Relaxed structures from a DFT study of an adlayer of AlF on Ir(211)

They can include metastable forms and reference structures, such as a clean host or a free molecule. Learned potentials proposed many of the starting structures, and made any amorphous part.

A slab (Al13F13Ir72), relaxed in rev-vdW-DF2 with the first 36 atoms held:
98
Lattice="10.5678 0 0 -2.1136 10.3543 0 0 0 25" pbc="T T F"
Ir 9.511 0.863 6
Ir 7.397 2.589 6
Ir 5.284 4.314 6
Ir 3.17 6.04 6
Ir 1.057 7.766 6
Ir -1.057 9.492 6
Ir 3.523 0 6.788
Ir 1.409 1.726 6.788
Ir -0.705 3.451 6.788
Ir 7.75 5.177 6.788
Ir 5.636 6.903 6.788
Ir 3.523 8.629 6.788
Ir 5.988 0.863 7.575
Ir 3.875 2.589 7.575
Ir 1.761 4.314 7.575
Ir -0.352 6.04 7.575
Ir 8.102 7.766 7.575
Ir 5.988 9.492 7.575
Ir 0 0 8.363
Ir 8.454 1.726 8.363
Ir 6.341 3.451 8.363
Ir 4.227 5.177 8.363
Ir 2.114 6.903 8.363
Ir 0 8.629 8.363
Ir 2.466 0.863 9.151
Ir 0.352 2.589 9.151
Ir 8.806 4.314 9.151
Ir 6.693 6.04 9.151
Ir 4.579 7.766 9.151
Ir 2.466 9.492 9.151
Ir 7.045 0 9.938
Ir 4.932 1.726 9.938
Ir 2.818 3.451 9.938
Ir 0.705 5.177 9.938
Ir -1.409 6.903 9.938
Ir 7.045 8.629 9.938
Ir 9.502 0.856 10.668
Ir 7.392 2.58 10.673
Ir 5.282 4.312 10.676
Ir 3.163 6.033 10.673
Ir 1.052 7.756 10.667
Ir -1.065 9.482 10.675
Ir 1.409 1.714 11.507
Ir 9.847 3.446 11.493
Ir 7.744 5.178 11.508
Ir 5.639 6.898 11.508
Ir 3.521 8.611 11.494
Ir 1.398 10.352 11.508
Ir 5.994 0.855 12.27
Ir 3.877 2.592 12.28
Ir 1.752 4.319 12.268
Ir -0.358 6.05 12.297
Ir 8.091 7.752 12.34
Ir 5.999 9.488 12.298
Ir 10.56 0.009 13.032
Ir 6.352 3.456 13.046
Ir 4.23 5.19 13.046
Ir 0.01 8.624 13.031
Ir 8.46 1.732 13.065
Ir 2.119 6.91 13.064
Ir 0.325 2.575 13.842
Ir 2.457 9.46 13.844
Ir 2.451 0.846 13.935
Ir 8.787 4.309 13.857
Ir 6.658 5.995 13.919
Ir 4.579 7.745 13.858
Ir 4.95 1.698 14.658
Ir 2.786 3.468 14.654
Ir 0.682 5.156 14.66
Ir 4.913 10.328 14.661
Ir 9.149 6.914 14.887
Ir 7.052 8.612 14.902
Al -1.017 9.546 15.099
Al 9.393 0.718 15.24
Al 7.288 2.433 15.232
Al 5.127 4.124 15.187
Al 3.038 5.905 15.232
Al 0.941 7.627 15.239
Al 3.153 1.722 16.333
Al 0.726 2.971 16.278
Al 9.174 4.782 16.309
Al 6.74 6.143 16.342
Al 4.944 8.252 16.317
Al 2.742 9.952 16.281
F 10.107 1.486 16.707
F 7.965 3.131 16.703
F 3.557 6.724 16.702
F 1.527 8.492 16.709
F 5.597 4.731 16.814
F -0.944 9.641 16.939
Al 8.48 8.224 16.977
F 3.876 0.55 17.514
F 1.856 2.203 17.509
F -0.263 3.955 17.469
F 7.953 5.452 17.508
F 5.826 7.183 17.521
F 3.902 9.187 17.477
F 8.288 7.989 18.607

A slab (Al13F13Ir72), relaxed in rev-vdW-DF2 with the first 36 atoms held:
98
Lattice="10.5678 0 0 -2.1136 10.3543 0 0 0 25" pbc="T T F"
Ir 9.511 0.863 6
Ir 7.397 2.589 6
Ir 5.284 4.314 6
Ir 3.17 6.04 6
Ir 1.057 7.766 6
Ir -1.057 9.492 6
Ir 3.523 0 6.788
Ir 1.409 1.726 6.788
Ir -0.705 3.451 6.788
Ir 7.75 5.177 6.788
Ir 5.636 6.903 6.788
Ir 3.523 8.629 6.788
Ir 5.988 0.863 7.575
Ir 3.875 2.589 7.575
Ir 1.761 4.314 7.575
Ir -0.352 6.04 7.575
Ir 8.102 7.766 7.575
Ir 5.988 9.492 7.575
Ir 0 0 8.363
Ir 8.454 1.726 8.363
Ir 6.341 3.451 8.363
Ir 4.227 5.177 8.363
Ir 2.114 6.903 8.363
Ir 0 8.629 8.363
Ir 2.466 0.863 9.151
Ir 0.352 2.589 9.151
Ir 8.806 4.314 9.151
Ir 6.693 6.04 9.151
Ir 4.579 7.766 9.151
Ir 2.466 9.492 9.151
Ir 7.045 0 9.938
Ir 4.932 1.726 9.938
Ir 2.818 3.451 9.938
Ir 0.705 5.177 9.938
Ir -1.409 6.903 9.938
Ir 7.045 8.629 9.938
Ir 9.507 0.858 10.674
Ir 7.39 2.583 10.676
Ir 5.273 4.303 10.678
Ir 3.165 6.035 10.671
Ir 1.054 7.761 10.673
Ir -1.062 9.485 10.664
Ir 3.513 0 11.534
Ir 1.416 1.715 11.517
Ir -0.703 3.452 11.497
Ir 7.744 5.173 11.497
Ir 5.626 6.897 11.51
Ir 3.519 8.621 11.531
Ir 5.981 0.857 12.283
Ir 3.869 2.581 12.297
Ir 1.752 4.314 12.284
Ir -0.333 6.023 12.291
Ir 8.109 7.773 12.266
Ir 5.974 9.498 12.274
Ir 0.009 0.014 13.03
Ir 8.459 1.747 13.03
Ir 2.123 6.894 13.032
Ir -0.009 8.63 13.021
Ir 6.355 3.476 13.067
Ir 4.238 5.175 13.059
Ir 6.699 6.035 13.824
Ir 0.322 2.584 13.862
Ir 8.8 4.297 13.871
Ir 2.424 9.427 13.94
Ir 4.542 7.691 13.996
Ir 2.363 0.752 14.109
Ir 2.788 3.443 14.626
Ir 9.137 6.888 14.626
Ir 7.07 8.624 14.61
Ir 7.076 0.022 14.669
Ir 4.935 1.735 14.654
Ir 0.712 5.201 14.964
Al 9.421 0.744 15.194
Al 7.289 2.482 15.233
Al 3.16 5.944 15.239
Al 0.973 7.739 15.165
Al 5.145 4.158 15.258
Al -1.161 9.37 15.317
Al 3.04 10.127 16.249
Al 3.099 1.612 16.329
Al 0.591 2.939 16.306
Al 8.937 4.806 16.312
Al 5.229 8.407 16.278
F 10.081 1.343 16.746
F 7.648 3.423 16.732
F 5.439 4.995 16.705
Al 7.905 7.532 16.722
F 1.103 7.813 17.026
F 3.077 6.16 17.09
Al 1.279 5.995 17.238
F -1.572 8.873 17.255
F -0.591 3.749 17.445
F 3.849 8.936 17.401
F 3.884 0.369 17.454
F 1.819 2.197 17.488
F 8.289 5.969 17.601
F 6.309 7.775 17.629
F 0.896 5.647 18.809

A slab (Al14F14Ir72), relaxed in rev-vdW-DF2 with the first 36 atoms held:
100
Lattice="10.5678 0 0 -2.1136 10.3543 0 0 0 25" pbc="T T F"
Ir 9.511 0.863 6
Ir 7.397 2.589 6
Ir 5.284 4.314 6
Ir 3.17 6.04 6
Ir 1.057 7.766 6
Ir -1.057 9.492 6
Ir 3.523 0 6.788
Ir 1.409 1.726 6.788
Ir -0.705 3.451 6.788
Ir 7.75 5.177 6.788
Ir 5.636 6.903 6.788
Ir 3.523 8.629 6.788
Ir 5.988 0.863 7.575
Ir 3.875 2.589 7.575
Ir 1.761 4.314 7.575
Ir -0.352 6.04 7.575
Ir 8.102 7.766 7.575
Ir 5.988 9.492 7.575
Ir 0 0 8.363
Ir 8.454 1.726 8.363
Ir 6.341 3.451 8.363
Ir 4.227 5.177 8.363
Ir 2.114 6.903 8.363
Ir 0 8.629 8.363
Ir 2.466 0.863 9.151
Ir 0.352 2.589 9.151
Ir 8.806 4.314 9.151
Ir 6.693 6.04 9.151
Ir 4.579 7.766 9.151
Ir 2.466 9.492 9.151
Ir 7.045 0 9.938
Ir 4.932 1.726 9.938
Ir 2.818 3.451 9.938
Ir 0.705 5.177 9.938
Ir -1.409 6.903 9.938
Ir 7.045 8.629 9.938
Ir 9.506 0.856 10.659
Ir 7.39 2.583 10.669
Ir 5.28 4.306 10.669
Ir 3.165 6.034 10.659
Ir 1.049 7.76 10.669
Ir -1.061 9.483 10.669
Ir 3.527 0.005 11.529
Ir 1.408 1.715 11.498
Ir 9.853 3.449 11.498
Ir 7.754 5.182 11.529
Ir 5.635 6.892 11.498
Ir 3.512 8.626 11.498
Ir 5.976 0.862 12.306
Ir 3.877 2.576 12.306
Ir 1.765 4.319 12.269
Ir -0.365 6.039 12.306
Ir 8.104 7.753 12.306
Ir 5.992 9.496 12.269
Ir 10.566 0.005 13.027
Ir 8.46 1.725 13.027
Ir 6.345 3.457 13.01
Ir 4.225 5.182 13.027
Ir 2.119 6.902 13.027
Ir 0.005 8.634 13.01
Ir 0.341 2.575 13.836
Ir 4.568 7.752 13.836
Ir 2.421 0.809 13.944
Ir 8.763 4.26 13.944
Ir 6.649 5.986 13.943
Ir 2.422 9.437 13.944
Ir 2.798 3.451 14.652
Ir 0.709 5.157 14.652
Ir 7.025 8.629 14.652
Ir 4.936 10.334 14.652
Ir 5.018 1.831 14.96
Ir -1.323 7.008 14.96
Al 9.388 0.713 15.221
Al 7.418 2.519 15.183
Al 5.212 4.32 15.182
Al 3.048 5.89 15.221
Al 1.077 7.696 15.183
Al -1.129 9.497 15.182
Al 2.955 1.45 16.263
Al 0.686 2.997 16.267
Al 9.284 4.911 16.264
Al 7.182 6.627 16.263
Al 4.913 8.174 16.267
Al 2.943 10.088 16.264
F 10.023 1.49 16.704
F 3.682 6.667 16.704
F 7.419 2.662 17.079
F 5.351 4.351 17.078
F 1.078 7.839 17.079
F -0.991 9.528 17.078
Al 5.627 2.58 17.244
Al -0.713 7.757 17.244
F 3.623 0.123 17.352
F 7.851 5.301 17.352
F 1.785 2.121 17.47
F -0.392 3.9 17.471
F 6.013 7.298 17.47
F 3.835 9.077 17.47
F 5.194 2.056 18.753
F -1.147 7.233 18.753

A slab (Al14F14Ir72), relaxed in rev-vdW-DF2 with the first 36 atoms held:
100
Lattice="10.5678 0 0 -2.1136 10.3543 0 0 0 25" pbc="T T F"
Ir 9.511 0.863 6
Ir 7.397 2.589 6
Ir 5.284 4.314 6
Ir 3.17 6.04 6
Ir 1.057 7.766 6
Ir -1.057 9.492 6
Ir 3.523 0 6.788
Ir 1.409 1.726 6.788
Ir -0.705 3.451 6.788
Ir 7.75 5.177 6.788
Ir 5.636 6.903 6.788
Ir 3.523 8.629 6.788
Ir 5.988 0.863 7.575
Ir 3.875 2.589 7.575
Ir 1.761 4.314 7.575
Ir -0.352 6.04 7.575
Ir 8.102 7.766 7.575
Ir 5.988 9.492 7.575
Ir 0 0 8.363
Ir 8.454 1.726 8.363
Ir 6.341 3.451 8.363
Ir 4.227 5.177 8.363
Ir 2.114 6.903 8.363
Ir 0 8.629 8.363
Ir 2.466 0.863 9.151
Ir 0.352 2.589 9.151
Ir 8.806 4.314 9.151
Ir 6.693 6.04 9.151
Ir 4.579 7.766 9.151
Ir 2.466 9.492 9.151
Ir 7.045 0 9.938
Ir 4.932 1.726 9.938
Ir 2.818 3.451 9.938
Ir 0.705 5.177 9.938
Ir -1.409 6.903 9.938
Ir 7.045 8.629 9.938
Ir 9.501 0.857 10.665
Ir 7.393 2.581 10.668
Ir 5.282 4.317 10.664
Ir 3.167 6.038 10.663
Ir 1.055 7.757 10.661
Ir -1.064 9.482 10.666
Ir 1.402 1.717 11.501
Ir -0.705 3.451 11.499
Ir 7.754 5.176 11.503
Ir 5.635 6.906 11.528
Ir 3.527 8.615 11.535
Ir 1.408 10.344 11.52
Ir 5.985 0.851 12.272
Ir 3.877 2.598 12.259
Ir 1.743 4.324 12.271
Ir -0.351 6.038 12.323
Ir 8.089 7.756 12.334
Ir 5.987 9.477 12.303
Ir 10.554 0.013 13.023
Ir 8.464 1.735 13.04
Ir 6.361 3.461 13.024
Ir 4.228 5.183 13.017
Ir 2.121 6.903 13.03
Ir -0.003 8.617 13.002
Ir 2.435 0.854 13.9
Ir 0.327 2.583 13.869
Ir 8.805 4.301 13.863
Ir 6.677 5.986 13.904
Ir 4.535 7.681 14.048
Ir 2.409 9.42 13.962
Ir 4.925 1.74 14.622
Ir 2.79 3.47 14.59
Ir 7.04 0.013 14.65
Ir -1.392 6.93 14.769
Ir 7.075 8.588 14.943
Ir 0.701 5.17 14.976
Al -1.023 9.556 15.085
Al 9.388 0.711 15.207
Al 7.273 2.454 15.189
Al 5.126 4.128 15.163
Al 3.117 5.937 15.209
Al 0.986 7.718 15.188
Al 2.998 1.664 16.242
Al 2.929 10.245 16.249
Al 0.473 2.978 16.319
Al 8.901 4.794 16.286
Al 6.417 6.33 16.297
Al 5.071 8.634 16.384
F 9.953 1.436 16.747
F 7.644 3.235 16.716
F 5.393 4.852 16.785
Al 8.517 8.142 16.943
F -0.912 9.587 16.921
F 3.089 6.086 17.074
F 1.153 7.755 17.06
Al 1.295 5.938 17.251
F 3.731 0.459 17.409
F 1.724 2.228 17.426
F 7.711 5.637 17.398
F -0.674 3.826 17.491
F 5.495 7.298 17.542
F 3.725 9.196 17.505
F 8.283 7.964 18.575
F 0.95 5.565 18.823

A slab (Al14F14Ir72), relaxed in rev-vdW-DF2 with the first 36 atoms held:
100
Lattice="10.5678 0 0 -2.1136 10.3543 0 0 0 25" pbc="T T F"
Ir 9.511 0.863 6
Ir 7.397 2.589 6
Ir 5.284 4.314 6
Ir 3.17 6.04 6
Ir 1.057 7.766 6
Ir -1.057 9.492 6
Ir 3.523 0 6.788
Ir 1.409 1.726 6.788
Ir -0.705 3.451 6.788
Ir 7.75 5.177 6.788
Ir 5.636 6.903 6.788
Ir 3.523 8.629 6.788
Ir 5.988 0.863 7.575
Ir 3.875 2.589 7.575
Ir 1.761 4.314 7.575
Ir -0.352 6.04 7.575
Ir 8.102 7.766 7.575
Ir 5.988 9.492 7.575
Ir 0 0 8.363
Ir 8.454 1.726 8.363
Ir 6.341 3.451 8.363
Ir 4.227 5.177 8.363
Ir 2.114 6.903 8.363
Ir 0 8.629 8.363
Ir 2.466 0.863 9.151
Ir 0.352 2.589 9.151
Ir 8.806 4.314 9.151
Ir 6.693 6.04 9.151
Ir 4.579 7.766 9.151
Ir 2.466 9.492 9.151
Ir 7.045 0 9.938
Ir 4.932 1.726 9.938
Ir 2.818 3.451 9.938
Ir 0.705 5.177 9.938
Ir -1.409 6.903 9.938
Ir 7.045 8.629 9.938
Ir 9.508 0.852 10.669
Ir 7.391 2.58 10.664
Ir 5.273 4.305 10.662
Ir 3.162 6.034 10.664
Ir 1.052 7.76 10.669
Ir -1.062 9.487 10.667
Ir 1.407 1.72 11.512
Ir 9.86 3.443 11.502
Ir 7.742 5.166 11.499
Ir 5.614 6.903 11.502
Ir 3.52 8.622 11.519
Ir 1.401 10.352 11.492
Ir 5.987 0.857 12.307
Ir 3.877 2.58 12.32
Ir 1.758 4.307 12.303
Ir -0.358 6.038 12.276
Ir 8.095 7.77 12.26
Ir 5.973 9.482 12.31
Ir 8.472 1.722 13.024
Ir 6.334 3.456 13.007
Ir 4.221 5.18 13.032
Ir 2.108 6.905 13.025
Ir 0.008 8.653 13.041
Ir 0.008 -0.001 13.057
Ir 6.667 6.029 13.834
Ir 2.461 0.848 13.897
Ir 0.368 2.561 13.857
Ir 8.769 4.245 13.905
Ir 4.516 7.733 13.948
Ir 2.438 9.497 13.874
Ir 9.118 6.879 14.633
Ir 5.008 1.774 14.741
Ir 0.74 5.175 14.699
Ir 7 8.594 14.705
Ir 4.912 10.351 14.861
Ir 2.814 3.426 15.013
Al 9.411 0.752 15.173
Al 7.408 2.584 15.159
Al 5.259 4.317 15.176
Al 3.164 6.001 15.194
Al 0.897 7.611 15.168
Al -1.218 9.249 15.194
Al 1.46 1.487 16.13
Al 9.41 4.956 16.161
Al 3.086 9.059 16.186
Al 7.132 6.496 16.315
F 10.253 1.415 16.722
F 5.792 5.17 16.739
F -0.756 9.985 16.738
Al 3.951 2.306 16.849
F 1.582 8.14 16.769
Al 5.806 8.948 16.824
Al 1.7 4.577 16.874
F 7.545 2.485 17.032
Al 6.395 1.04 17.098
F 2.933 5.892 17.103
F 4.24 8.151 17.294
F 8.249 5.37 17.447
F 2.912 10.224 17.585
F 2.551 1.561 17.68
F 6.668 7.583 17.739
F 5.242 2.232 18.097
F 5.509 10.328 18.052
F 1.015 4.132 18.337

A slab (Al14F14Ir72), relaxed in rev-vdW-DF2 with the first 36 atoms held:
100
Lattice="10.5678 0 0 -2.1136 10.3543 0 0 0 25" pbc="T T F"
Ir 9.511 0.863 6
Ir 7.397 2.589 6
Ir 5.284 4.314 6
Ir 3.17 6.04 6
Ir 1.057 7.766 6
Ir -1.057 9.492 6
Ir 3.523 0 6.788
Ir 1.409 1.726 6.788
Ir -0.705 3.451 6.788
Ir 7.75 5.177 6.788
Ir 5.636 6.903 6.788
Ir 3.523 8.629 6.788
Ir 5.988 0.863 7.575
Ir 3.875 2.589 7.575
Ir 1.761 4.314 7.575
Ir -0.352 6.04 7.575
Ir 8.102 7.766 7.575
Ir 5.988 9.492 7.575
Ir 0 0 8.363
Ir 8.454 1.726 8.363
Ir 6.341 3.451 8.363
Ir 4.227 5.177 8.363
Ir 2.114 6.903 8.363
Ir 0 8.629 8.363
Ir 2.466 0.863 9.151
Ir 0.352 2.589 9.151
Ir 8.806 4.314 9.151
Ir 6.693 6.04 9.151
Ir 4.579 7.766 9.151
Ir 2.466 9.492 9.151
Ir 7.045 0 9.938
Ir 4.932 1.726 9.938
Ir 2.818 3.451 9.938
Ir 0.705 5.177 9.938
Ir -1.409 6.903 9.938
Ir 7.045 8.629 9.938
Ir 9.508 0.856 10.666
Ir 7.396 2.583 10.665
Ir 5.282 4.307 10.659
Ir 3.166 6.03 10.669
Ir 1.053 7.758 10.662
Ir -1.063 9.486 10.67
Ir 3.512 0.004 11.479
Ir 1.401 1.728 11.515
Ir 9.86 3.448 11.521
Ir 7.738 5.178 11.536
Ir 5.644 6.892 11.509
Ir 3.518 8.626 11.511
Ir 5.989 0.862 12.295
Ir 3.861 2.602 12.295
Ir 1.757 4.297 12.304
Ir -0.358 6.037 12.283
Ir 8.105 7.762 12.286
Ir 5.972 9.482 12.293
Ir 8.463 1.721 13.018
Ir 6.335 3.453 13.016
Ir 4.246 5.186 13.015
Ir 2.102 6.903 13.017
Ir 0.019 8.648 13.028
Ir -2.108 10.352 13.028
Ir 2.458 0.852 13.86
Ir 8.76 4.264 13.945
Ir 4.534 7.717 13.915
Ir 2.435 9.486 13.854
Ir 0.299 2.507 13.964
Ir 6.645 6.018 14.012
Ir 4.947 1.726 14.646
Ir 0.704 5.162 14.647
Ir 7.042 8.671 14.645
Ir -1.383 6.948 14.676
Ir 7.034 0.016 14.838
Ir 2.885 3.445 14.966
Al 3.087 5.918 15.14
Al 9.471 0.781 15.245
Al 7.403 2.563 15.17
Al 5.3 4.255 15.19
Al 0.953 7.616 15.223
Al -1.086 9.399 15.213
Al 3.522 8.603 15.96
Al 2.947 1.129 16.309
Al 0.815 3.11 16.278
Al 9.32 5 16.25
Al 7.364 6.958 16.369
F 1.915 8.112 16.74
F -0.141 9.869 16.73
Al 5.98 1.088 16.867
F 7.106 2.555 17.041
F 3.245 5.959 17.048
Al 5.988 9.463 16.994
F 9.429 0.438 17.122
F 5.286 4.435 17.069
Al 3.496 4.195 17.233
F 1.526 1.845 17.38
F -0.498 3.752 17.404
F 8.023 5.583 17.433
F 4.513 8.298 17.41
F 4.304 0.88 17.651
F 6.95 8.074 17.809
F 7.017 0.241 18.118
F 3.154 3.722 18.784

A slab (Al18F18Ir72), relaxed in rev-vdW-DF2 with the first 36 atoms held:
108
Lattice="10.5678 0 0 -2.1136 10.3543 0 0 0 25" pbc="T T F"
Ir 9.511 0.863 6
Ir 7.397 2.589 6
Ir 5.284 4.314 6
Ir 3.17 6.04 6
Ir 1.057 7.766 6
Ir -1.057 9.492 6
Ir 3.523 0 6.788
Ir 1.409 1.726 6.788
Ir -0.705 3.451 6.788
Ir 7.75 5.177 6.788
Ir 5.636 6.903 6.788
Ir 3.523 8.629 6.788
Ir 5.988 0.863 7.575
Ir 3.875 2.589 7.575
Ir 1.761 4.314 7.575
Ir -0.352 6.04 7.575
Ir 8.102 7.766 7.575
Ir 5.988 9.492 7.575
Ir 0 0 8.363
Ir 8.454 1.726 8.363
Ir 6.341 3.451 8.363
Ir 4.227 5.177 8.363
Ir 2.114 6.903 8.363
Ir 0 8.629 8.363
Ir 2.466 0.863 9.151
Ir 0.352 2.589 9.151
Ir 8.806 4.314 9.151
Ir 6.693 6.04 9.151
Ir 4.579 7.766 9.151
Ir 2.466 9.492 9.151
Ir 7.045 0 9.938
Ir 4.932 1.726 9.938
Ir 2.818 3.451 9.938
Ir 0.705 5.177 9.938
Ir -1.409 6.903 9.938
Ir 7.045 8.629 9.938
Ir 9.503 0.853 10.642
Ir 7.39 2.579 10.642
Ir 5.276 4.304 10.642
Ir 3.162 6.03 10.642
Ir 1.049 7.756 10.642
Ir -1.065 9.482 10.642
Ir 3.527 0.005 11.499
Ir 1.413 1.731 11.499
Ir -0.701 3.456 11.499
Ir 7.754 5.182 11.499
Ir 5.64 6.908 11.499
Ir 3.527 8.633 11.499
Ir 5.985 0.858 12.322
Ir 3.871 2.584 12.322
Ir 1.758 4.309 12.322
Ir -0.356 6.035 12.322
Ir 8.099 7.761 12.322
Ir 5.985 9.487 12.322
Ir 0.006 0.007 12.969
Ir 8.46 1.732 12.969
Ir 6.346 3.458 12.969
Ir 4.233 5.184 12.969
Ir 2.119 6.91 12.969
Ir 0.006 8.635 12.969
Ir 2.426 0.814 13.966
Ir 0.313 2.54 13.966
Ir 8.767 4.266 13.966
Ir 6.653 5.992 13.966
Ir 4.54 7.717 13.966
Ir 2.426 9.443 13.966
Ir 7.087 0.05 14.889
Ir 4.973 1.776 14.889
Ir 2.859 3.502 14.888
Ir 0.746 5.227 14.889
Ir -1.368 6.953 14.889
Ir 7.087 8.679 14.889
Al 9.466 0.807 15.08
Al 7.353 2.533 15.081
Al 5.239 4.258 15.08
Al 3.126 5.984 15.081
Al 1.012 7.71 15.08
Al -1.101 9.435 15.08
Al 3.631 0.134 16.052
Al 1.517 1.859 16.052
Al -0.596 3.585 16.052
Al 7.858 5.311 16.052
Al 5.745 7.037 16.052
Al 3.631 8.762 16.052
F 9.501 0.85 17.032
Al 6.226 1.154 17.023
F 7.387 2.575 17.032
Al 4.112 2.88 17.023
F 5.274 4.301 17.032
Al 1.998 4.605 17.023
F 3.16 6.026 17.032
Al -0.115 6.331 17.023
F 1.047 7.752 17.033
Al 8.339 8.057 17.023
F -1.067 9.478 17.033
Al 6.226 9.783 17.023
F 2.636 1.072 17.378
F 0.523 2.798 17.378
F 8.977 4.523 17.378
F 6.864 6.249 17.378
F 4.75 7.974 17.378
F 2.637 9.7 17.378
F 7.221 0.216 18.246
F 5.108 1.942 18.246
F 2.994 3.667 18.246
F 0.881 5.393 18.246
F -1.233 7.119 18.246
F 7.221 8.845 18.246

A slab (Al18F18Ir72), relaxed in rev-vdW-DF2 with the first 36 atoms held:
108
Lattice="10.5678 0 0 -2.1136 10.3543 0 0 0 25" pbc="T T F"
Ir 9.511 0.863 6
Ir 7.397 2.589 6
Ir 5.284 4.314 6
Ir 3.17 6.04 6
Ir 1.057 7.766 6
Ir -1.057 9.492 6
Ir 3.523 0 6.788
Ir 1.409 1.726 6.788
Ir -0.705 3.451 6.788
Ir 7.75 5.177 6.788
Ir 5.636 6.903 6.788
Ir 3.523 8.629 6.788
Ir 5.988 0.863 7.575
Ir 3.875 2.589 7.575
Ir 1.761 4.314 7.575
Ir -0.352 6.04 7.575
Ir 8.102 7.766 7.575
Ir 5.988 9.492 7.575
Ir 0 0 8.363
Ir 8.454 1.726 8.363
Ir 6.341 3.451 8.363
Ir 4.227 5.177 8.363
Ir 2.114 6.903 8.363
Ir 0 8.629 8.363
Ir 2.466 0.863 9.151
Ir 0.352 2.589 9.151
Ir 8.806 4.314 9.151
Ir 6.693 6.04 9.151
Ir 4.579 7.766 9.151
Ir 2.466 9.492 9.151
Ir 7.045 0 9.938
Ir 4.932 1.726 9.938
Ir 2.818 3.451 9.938
Ir 0.705 5.177 9.938
Ir -1.409 6.903 9.938
Ir 7.045 8.629 9.938
Ir 9.505 0.853 10.641
Ir 7.39 2.579 10.644
Ir 5.281 4.303 10.641
Ir 3.165 6.03 10.641
Ir 1.049 7.756 10.644
Ir -1.06 9.48 10.641
Ir 3.519 0.004 11.506
Ir 1.41 1.735 11.497
Ir 9.858 3.462 11.497
Ir 7.746 5.181 11.506
Ir 5.637 6.912 11.497
Ir 3.517 8.639 11.497
Ir 5.98 0.853 12.33
Ir 3.872 2.584 12.311
Ir 1.756 4.312 12.318
Ir -0.361 6.03 12.33
Ir 8.099 7.761 12.311
Ir 5.983 9.489 12.318
Ir 0.008 0.001 12.961
Ir 8.461 1.73 12.962
Ir 6.338 3.457 12.986
Ir 4.235 5.178 12.961
Ir 2.121 6.907 12.962
Ir -0.002 8.634 12.986
Ir 2.425 0.852 13.949
Ir 0.302 2.564 13.937
Ir 6.652 6.029 13.949
Ir 4.529 7.741 13.937
Ir 8.732 4.265 14.011
Ir 2.391 9.443 14.011
Ir 7.106 0.019 14.867
Ir 2.91 3.515 14.941
Ir 0.765 5.196 14.867
Ir 7.137 8.693 14.941
Ir 4.952 1.702 14.963
Ir -1.388 6.879 14.963
Al 9.5 0.807 15.061
Al 7.349 2.474 15.061
Al 5.256 4.214 15.078
Al 3.16 5.985 15.061
Al 1.009 7.651 15.061
Al -1.085 9.391 15.078
Al 1.459 1.913 16.005
Al 5.686 7.09 16.005
Al 3.474 0.024 16.106
Al -0.626 3.626 16.067
Al 7.701 5.201 16.106
Al 3.601 8.803 16.067
F 6.079 4.401 16.785
F -0.261 9.578 16.785
F 9.6 0.844 17.021
Al 6.25 1.139 17.033
F 7.532 2.434 17.008
Al 3.97 2.646 17.046
Al 2.077 4.629 17.028
F 3.26 6.021 17.02
Al -0.09 6.317 17.033
F 1.192 7.612 17.008
Al 8.197 7.823 17.046
Al 6.304 9.806 17.028
F 0.504 2.821 17.371
F 8.932 4.512 17.41
F 4.732 7.998 17.371
F 2.591 9.689 17.41
F 2.711 1.316 17.503
F 6.938 6.493 17.503
F 7.259 0.181 18.245
F 0.919 5.358 18.245
F 5.196 2.014 18.259
F 3.15 3.757 18.252
F -1.144 7.191 18.259
F 7.376 8.934 18.252
